Relaxed structures: P42/mnm TiO2(100) on C2/m Zn2V2O7(111)

3 cells of TiO2(100) on 1 of Zn2V2O7(111), with [01-1] along [1-10]; the film is strained by +4.1% and −2.5% in the plane and −0.1% along its normal. The learned potential PET-MAD placed the film on the substrate, for up to three pairs of terminations. DFT then relaxed up to 6 Å on each side of the interface, with the rest of the substrate held and the rest of the film rigid, and the same atoms of each slab alone.

The strained slab of P42/mnm TiO2(100) alone (48 O and 24 Ti atoms), relaxed in r2SCAN+rVV10:
72
Lattice="5.3205 0 0 -0.6845 7.7635 0 0 0 32" pbc="T T F"
O 0.716 2.403 7.077
O 2.261 4.991 7.077
O 3.806 7.579 7.077
Ti 0.387 0.887 8.024
Ti 1.933 3.475 8.024
Ti 3.478 6.063 8.024
O 2.115 1.44 8.828
O 3.66 4.028 8.828
O -0.115 6.616 8.828
O 4.709 1.545 9.402
O 0.934 4.132 9.402
O 2.479 6.72 9.402
Ti 3.093 0.823 10.274
Ti 4.638 3.41 10.274
Ti 0.863 5.998 10.274
O 3.151 2.539 11.16
O 4.696 5.127 11.16
O 0.921 7.715 11.16
O 0.483 2.542 11.66
O 2.029 5.129 11.66
O 3.574 7.717 11.66
Ti 0.403 0.654 12.566
Ti 1.948 3.242 12.566
Ti 3.494 5.83 12.566
O 1.928 1.593 13.477
O 3.473 4.181 13.477
O -0.302 6.768 13.477
O 4.586 1.596 13.948
O 0.811 4.184 13.948
O 2.356 6.772 13.948
Ti 3.062 0.655 14.85
Ti 4.607 3.243 14.85
Ti 0.832 5.831 14.85
O 3.112 2.57 15.772
O 4.658 5.158 15.772
O 0.883 7.745 15.772
O 0.452 2.564 16.235
O 1.997 5.152 16.235
O 3.543 7.74 16.235
Ti 0.403 0.654 17.147
Ti 1.948 3.242 17.147
Ti 3.494 5.83 17.147
O 1.928 1.593 18.059
O 3.473 4.181 18.059
O -0.302 6.768 18.059
O 4.586 1.596 18.53
O 0.811 4.184 18.53
O 2.356 6.772 18.53
Ti 3.062 0.655 19.431
Ti 4.607 3.243 19.431
Ti 0.832 5.831 19.431
O 3.155 2.55 20.344
O 4.701 5.138 20.344
O 0.925 7.726 20.344
O 0.498 2.546 20.843
O 2.043 5.134 20.843
O 3.588 7.721 20.843
Ti 0.432 0.836 21.727
Ti 1.977 3.423 21.727
Ti 3.522 6.011 21.727
O 2.051 1.554 22.606
O 3.597 4.142 22.606
O -0.178 6.73 22.606
O 4.787 1.441 23.181
O 1.012 4.029 23.181
O 2.557 6.616 23.181
Ti 3.051 0.899 23.977
Ti 4.597 3.487 23.977
Ti 0.821 6.075 23.977
O 3.378 2.41 24.926
O -0.397 4.998 24.926
O 1.149 7.586 24.926

The interface (90 O, 24 Ti, 12 V and 12 Zn atoms), relaxed in r2SCAN+rVV10:
138
Lattice="5.3205 0 0 -0.6845 7.7635 0 0 0 51.84" pbc="T T F"
O 0.756 4.561 6.813
O 1.735 1.514 8.127
V 0.071 4.43 8.234
O 4.079 3.23 8.292
O 4.491 5.934 8.523
Zn 0.007 7.734 8.576
O 4.215 0.572 8.714
V 3.186 1.845 8.925
O 1.369 4.319 9.427
Zn 2.774 5.769 9.377
O 1.432 7.126 9.867
O 2.917 2.035 10.65
Zn 1.691 3.466 11.241
O 3.199 5.109 11.197
O 0.4 0.819 11.485
V 0.961 7.49 11.494
O 0.294 5.975 12.034
O -0.017 3.434 12.205
Zn 4.141 1.677 12.371
V 4.32 4.858 12.419
O 2.9 0.003 12.624
O 2.899 3.301 12.998
O 3.81 5.578 13.946
O 4.494 1.112 14.32
Zn 2.46 7.062 14.469
V 2.418 3.777 14.616
O 1.359 5.101 14.735
O 1.401 2.429 15.064
O 0.759 7.52 15.393
V 0.384 1.081 15.513
Zn -0.343 5.559 15.66
O 3.629 3.746 15.809
O 3.628 7.043 16.183
O -0.097 1.557 17.13
O -0.098 4.854 17.504
Zn 3.874 3.041 17.654
V 3.147 7.519 17.801
O 2.772 1.08 17.92
O 2.13 6.171 18.249
O 2.172 3.499 18.578
V 1.113 4.823 18.697
Zn 1.071 1.538 18.844
O 4.358 7.488 18.994
O 5.041 3.022 19.368
O 0.632 5.299 20.315
O 1.242 0.787 20.786
V 4.553 3.572 20.939
Zn 4.582 6.806 20.899
O 3.48 4.888 21.102
O 3.518 2.205 21.278
O 2.84 7.295 21.843
V 2.549 0.908 21.875
O 0.443 3.459 22.108
Zn 1.791 5.242 22.093
O 0.271 6.449 22.668
O 2.19 1.461 23.476
Zn 0.651 2.618 23.863
O 2.064 4.377 23.927
O 5.172 0.596 24.35
V 0.022 6.894 24.32
O 4.244 2.938 24.682
O 1.517 7.11 24.977
Zn 3.401 0.961 25.114
V 3.274 4.267 25.13
O 4.297 5.704 25.184
O 2.438 3.863 26.537
O 3.726 0.884 27.048
O -0.176 3.545 27.21
O 1.28 6.239 27.319
Ti 1.234 4.554 27.949
Ti 4.89 2.031 28.181
Ti 2.643 7.147 28.213
O 1.244 2.544 28.945
O 2.854 5.268 28.922
O 5.052 0.041 28.951
O 2.354 0.119 29.523
O 3.837 2.697 29.492
O 0.131 5.247 29.521
Ti 3.894 4.533 30.336
Ti 0.052 7.045 30.333
Ti 2.218 1.977 30.457
O 0.774 1.079 31.276
O 2.322 3.701 31.256
O 3.887 6.262 31.257
O 3.43 1.109 31.766
O 4.979 3.679 31.761
O 1.216 6.283 31.77
Ti 4.914 1.794 32.666
Ti 1.139 4.382 32.666
Ti 2.684 6.97 32.666
O 4.894 0.145 33.577
O 1.119 2.732 33.577
O 2.664 5.32 33.577
O 2.232 0.148 34.048
O 3.777 2.736 34.048
O 0.002 5.324 34.048
Ti 2.253 1.795 34.95
Ti 3.798 4.383 34.95
Ti 0.023 6.971 34.95
O 0.758 1.122 35.872
O 2.303 3.709 35.872
O 3.849 6.297 35.872
O 3.418 1.116 36.335
O 4.963 3.704 36.335
O 1.188 6.292 36.335
Ti 4.914 1.794 37.247
Ti 1.139 4.382 37.247
Ti 2.684 6.97 37.247
O 4.894 0.145 38.159
O 1.119 2.732 38.159
O 2.664 5.32 38.159
O 2.232 0.148 38.63
O 3.777 2.736 38.63
O 0.002 5.324 38.63
Ti 2.253 1.795 39.531
Ti 3.798 4.383 39.531
Ti 0.023 6.971 39.531
O 0.801 1.102 40.444
O 2.346 3.69 40.444
O 3.891 6.278 40.444
O 3.463 1.098 40.943
O -0.312 3.686 40.943
O 1.233 6.273 40.943
Ti 4.943 1.975 41.827
Ti 1.168 4.563 41.827
Ti 2.713 7.151 41.827
O 5.017 0.106 42.706
O 1.242 2.694 42.706
O 2.788 5.282 42.706
O 3.978 2.581 43.281
O 0.203 5.168 43.281
O 1.748 7.756 43.281
Ti 2.242 2.039 44.077
Ti 3.787 4.627 44.077
Ti 0.012 7.215 44.077
O 1.024 0.962 45.026
O 2.569 3.55 45.026
O 4.114 6.138 45.026
